Relaxed point defects in Ca3Ta2O8 (I41/a)

Each is one defect in a periodic cell, named by the atoms that it adds and removes. Nearby atoms may have rearranged, and its site needn't be the most stable one. Unless it was free, the lattice is the bulk crystal's, which may come from another functional.

One interstitial Cu atom (Ca12CuO32Ta8, charge +1), loosely relaxed in r2SCAN:
53
Lattice="5.8342 -5.8342 5.0184 5.8342 5.8342 5.0184 -5.8342 -5.8342 5.0184" pbc="T T T"
O 0.477 -0.733 2.602
Ca 0.009 -2.957 3.785
Ca 1.468 0.319 4.372
O -2.125 -2.459 4.932
O 2.253 -3.404 5.029
O 5.34 1.182 4.953
O 5.421 -4.68 5.178
O -3.333 -5.132 5.251
O 3.455 -0.837 5.316
O -0.599 -4.516 5.586
O 0.647 -1.401 5.696
Ca 1.527 -5.308 6.009
Ca 5.55 -2.678 6.039
Ta 4.829 -6.546 6.249
Ta -2.207 -3.834 6.229
Ta 6.787 0.666 6.302
Ta 2.288 -2.063 6.376
Ca 3.514 1.426 6.536
Ca -3.432 -7.324 6.576
Cu 6.787 -4.869 6.921
O 7.445 2.287 7.018
O 4.258 3.512 6.998
O 7.479 -3.145 7.185
O 3.662 -5.426 7.354
O 8.049 -0.395 7.366
O 0.443 -6.55 7.46
O 4.051 -2.458 7.542
O -1.808 -2.487 7.629
O 5.389 0.698 7.598
O 1.794 -3.449 7.697
O -2.218 -5.348 7.759
O 2.199 -0.451 7.757
O 1.617 -9.39 8.097
O -1.551 -8.1 8.18
Ca 2.348 -7.237 8.548
Ca 9.302 1.43 8.503
Ta 8.052 -2 8.749
Ta -0.931 -6.407 8.762
Ca -0.009 -2.903 8.784
Ta 0.964 0.653 8.774
Ta 3.633 -3.911 8.862
Ca 4.347 -0.599 9.069
O 6.489 -1.322 9.525
O 5.217 -4.623 9.573
O 9.208 -0.78 9.84
O 2.505 -5.087 9.896
O 8.043 -3.451 9.975
O 0.468 -1.149 9.972
O 0.569 -6.852 10.077
O 3.734 -2.507 10.165
Ca 4.318 -6.416 11.079
Ca 5.846 -2.904 11.331
O 5.386 -5.128 12.536

One interstitial Cu atom (Ca12CuO32Ta8, charge +3), loosely relaxed in r2SCAN:
53
Lattice="5.8342 -5.8342 5.0184 5.8342 5.8342 5.0184 -5.8342 -5.8342 5.0184" pbc="T T T"
O 0.343 -1.127 2.461
Ca 1.387 0.463 3.972
Ca -0.006 -2.921 4.428
O 5.382 1.134 4.837
O 2.17 -3.364 5.03
O -2.186 -2.473 5.029
O 5.314 -4.685 5.077
O -3.465 -5.052 5.252
O 3.463 -0.791 5.252
O -0.694 -4.552 5.785
O 0.693 -1.278 5.767
Ta 4.787 -6.332 6.036
Ta 6.87 0.498 6.037
Ca 1.508 -5.298 6.066
Ca 5.834 -2.914 6.184
Ta -2.381 -3.864 6.342
Ta 2.374 -1.971 6.341
Ca -3.397 -7.171 6.452
Ca 3.387 1.332 6.451
O 7.517 2.321 6.745
O 4.139 3.51 6.731
Cu 5.827 2.917 6.951
O 3.738 -5.361 7.304
O 7.907 -0.487 7.302
O 7.506 -3.432 7.448
O 4.156 -2.407 7.447
O 0.471 -6.596 7.497
O 5.477 1.127 7.483
O 1.884 -3.396 7.686
O -1.894 -2.436 7.685
O -2.305 -5.42 7.757
O 2.294 -0.419 7.753
O -1.648 -8.095 8.034
Ca 2.415 -7.326 8.473
Ca 9.248 1.492 8.48
Ca -0.006 -2.919 8.645
Ta -0.979 -6.482 8.706
Ta 0.972 0.645 8.708
Ta 3.641 -3.788 8.791
Ta 8.017 -2.048 8.792
Ca 4.434 -0.468 8.99
O 5.187 -4.581 9.497
O 6.47 -1.257 9.498
O 2.525 -5.127 9.833
O 9.134 -0.703 9.826
O 0.44 -1.135 9.852
O 0.512 -6.981 10.09
O 7.921 -3.443 10.055
O 3.739 -2.394 10.055
Ca 4.319 -6.371 11.08
Ca 5.831 -2.919 11.295
O 5.355 -5.079 12.517
O 7.474 -3.576 13.055

One interstitial Cu atom (Ca12CuO32Ta8, charge -1), loosely relaxed in r2SCAN:
53
Lattice="5.8342 -5.8342 5.0184 5.8342 5.8342 5.0184 -5.8342 -5.8342 5.0184" pbc="T T T"
O -1.515 -2.206 2.036
O 0.61 -0.835 2.665
Ca 0.043 -2.923 3.72
Ca 1.614 0.249 4.365
O -2.168 -2.486 4.93
O 5.389 1.19 4.891
O 5.296 -4.723 4.981
O 2.31 -3.44 5.014
O -3.324 -5.132 5.177
O 3.475 -0.833 5.282
O -0.638 -4.548 5.557
O 0.662 -1.445 5.635
Ca 1.484 -5.352 5.928
Ca 5.497 -2.765 5.854
Ta -2.264 -3.865 6.214
Ta 6.879 0.655 6.216
Ca -3.437 -7.274 6.435
Ta 4.95 -6.317 6.391
Ta 2.293 -2.092 6.364
Ca 3.583 1.552 6.555
O 7.53 2.278 6.939
O 7.541 -3.245 7.22
O 3.335 -5.538 7.301
O 8.072 -0.427 7.33
O 0.417 -6.561 7.413
O 4.041 -2.404 7.431
O 5.459 0.72 7.534
Cu 6.06 -4.405 7.638
O -1.771 -2.515 7.612
O -2.25 -5.417 7.732
O 1.771 -3.397 7.703
O 2.197 -0.448 7.701
O -1.456 -8.162 8.249
Ca 2.348 -7.241 8.504
Ca 9.333 1.368 8.463
Ta -0.918 -6.414 8.739
Ta 3.776 -3.981 8.688
Ca -0.003 -2.809 8.84
Ta 8.127 -1.996 8.756
Ta 0.96 0.63 8.754
Ca 4.383 -0.607 8.983
O 6.519 -1.336 9.489
O 5.265 -4.685 9.744
O 9.25 -0.808 9.804
O 2.593 -5.158 9.853
O 8.082 -3.47 9.979
O 3.797 -2.524 10.038
O 0.54 -1.082 10.021
O 0.585 -6.868 10.057
Ca 4.348 -6.444 11.021
Ca 5.834 -2.959 11.286
O 5.418 -5.195 12.474
O 7.435 -3.556 13.093

One interstitial Cu atom (Ca12CuO32Ta8, atomic moments summing to 0.8 μB), loosely relaxed in r2SCAN:
53
Lattice="5.8342 -5.8342 5.0184 5.8342 5.8342 5.0184 -5.8342 -5.8342 5.0184" pbc="T T T"
O -1.503 -2.252 1.991
O 0.548 -0.725 2.632
Ca 0.033 -2.933 3.745
Ca 1.668 0.235 4.375
O -2.157 -2.493 4.921
O 5.377 1.188 4.909
O 5.326 -4.717 5.007
O 2.296 -3.44 5.022
O -3.339 -5.142 5.178
O 3.493 -0.846 5.294
O -0.637 -4.549 5.574
O 0.68 -1.438 5.645
Ca 1.506 -5.356 5.926
Ca 5.586 -2.76 5.9
Ta -2.27 -3.879 6.206
Ta 6.85 0.674 6.248
Ta 4.913 -6.411 6.295
Ca -3.474 -7.251 6.448
Ta 2.32 -2.086 6.359
Ca 3.569 1.51 6.549
O 7.498 2.302 6.963
O 7.48 -3.252 7.212
O 3.439 -5.51 7.303
O 8.056 -0.418 7.337
O 0.445 -6.557 7.415
O 4.075 -2.414 7.444
O -1.818 -2.516 7.598
O 5.443 0.727 7.561
O -2.248 -5.415 7.739
Cu 6.064 -4.493 7.718
O 1.812 -3.402 7.73
O 2.207 -0.446 7.699
O -1.446 -8.154 8.242
Ca 2.367 -7.233 8.504
Ca 9.338 1.391 8.467
Ta -0.897 -6.419 8.733
Ta 3.684 -3.919 8.746
Ta 8.096 -2.014 8.736
Ta 0.964 0.641 8.739
Ca -0.027 -2.852 8.784
Ca 4.384 -0.596 9.006
O 6.509 -1.34 9.498
O 5.276 -4.683 9.589
O 9.245 -0.822 9.8
O 2.584 -5.117 9.878
O 8.07 -3.472 9.975
O 0.518 -1.123 9.973
O 0.598 -6.851 10.055
O 3.779 -2.52 10.084
Ca 4.349 -6.441 11.016
Ca 5.859 -2.95 11.291
O 5.418 -5.153 12.448
O 7.448 -3.552 13.09

One interstitial Cu atom (Ca12CuO32Ta8, charge +2, atomic moments summing to 0.9 μB), loosely relaxed in r2SCAN:
53
Lattice="5.8342 -5.8342 5.0184 5.8342 5.8342 5.0184 -5.8342 -5.8342 5.0184" pbc="T T T"
O 0.361 -1.011 2.493
Ca 1.403 0.481 3.969
Ca -0.006 -2.918 4.348
O 5.38 1.141 4.85
O 2.171 -3.358 5.014
O -2.187 -2.478 5.015
O 5.332 -4.688 5.087
O -3.431 -5.074 5.243
O 3.423 -0.766 5.241
O -0.672 -4.53 5.769
O 0.665 -1.304 5.764
Ca 1.517 -5.292 6.05
Ta 4.805 -6.359 6.102
Ta 6.852 0.524 6.104
Ca 5.833 -2.916 6.208
Ta -2.364 -3.868 6.334
Ta 2.355 -1.968 6.332
Ca -3.405 -7.197 6.48
Ca 3.396 1.359 6.479
O 7.576 2.267 6.747
O 4.084 3.564 6.74
Cu 5.83 2.917 6.854
O 3.711 -5.334 7.293
O 7.941 -0.511 7.289
O 7.53 -3.426 7.443
O 4.13 -2.414 7.44
O 0.467 -6.585 7.488
O 5.463 1.012 7.514
O -2.279 -5.419 7.75
O 1.863 -3.394 7.674
O -1.872 -2.441 7.673
O 2.27 -0.417 7.747
O -1.628 -8.101 8.057
Ca 2.403 -7.308 8.477
Ca 9.258 1.474 8.481
Ta -0.964 -6.482 8.726
Ca -0.006 -2.92 8.652
Ta 0.956 0.645 8.727
Ta 3.614 -3.81 8.801
Ta 8.044 -2.027 8.801
Ca 4.419 -0.486 8.986
O 5.183 -4.575 9.494
O 6.474 -1.262 9.494
O 2.511 -5.154 9.802
O 9.148 -0.68 9.798
O 0.443 -1.144 9.866
O 0.492 -6.98 10.103
O 7.931 -3.433 10.057
O 3.73 -2.404 10.057
Ca 4.308 -6.377 11.068
Ca 5.83 -2.919 11.289
O 5.359 -5.088 12.508
O 7.454 -3.569 13.078
